Crystal record: Li2In2Sn2Sb3As (Fmm2)

This crystal was built from LiTlSnP2 (P-4m2; itself a randomly generated crystal) by replacing P by Sb, then replacing Tl by Ag, then replacing 25% of the Sb by As in an ordered pattern, then replacing Ag by In.

We optimised the atoms and lattice with plane-wave PBE in VASP, keeping the symmetry. For comparison we relaxed it with the machine-learned potential SevenNet-l3i5.

Computing times, on virtual CPUs of a shared server
Method | k-points | One run
PBE (VASP) | 5×5×5 | 2.3 min on 4 CPUs
r2SCAN (VASP) | 5×5×5 | 5.7 min on 4 CPUs
SevenNet-l3i5 | n/a | under 1 s on 1 CPU
One run is the wall time to compute the 10-atom cell from scratch, at fixed geometry with those k-points, plus any analysis of its bands, orbitals and charges, which differs between methods.

The cell's proportions changed by 24% as it relaxed. The density of states is a broadened average over interpolated bands, and can be 20% or more from the value at the Fermi level itself.

Orthorhombic, Fmm2 (No. 42), with a = 8.867 Å, b = 11.219 Å, c = 12.009 Å
Li 8d (0.266, 0, 0.4892)
As 4a (0, 0, 0.1099)
Sb 4a (0, 0, 0.6064), 8b (1/4, 1/4, 0.3641)
Sn 8c (0, 0.2429, 0.0302)
In 8d (0.238, 0, 0.2584)

Property | PBE | SevenNet-l3i5
Formation energy (eV/atom) | −0.125 | −0.136
Volume per atom (Å³) | 29.87 | 30.83
Density of states at E_F (states/eV per atom) | 0.36 | n/a

It has no band gap in PBE.

At 0 K, SevenNet-l3i5 finds a vibration that is very soft or unstable.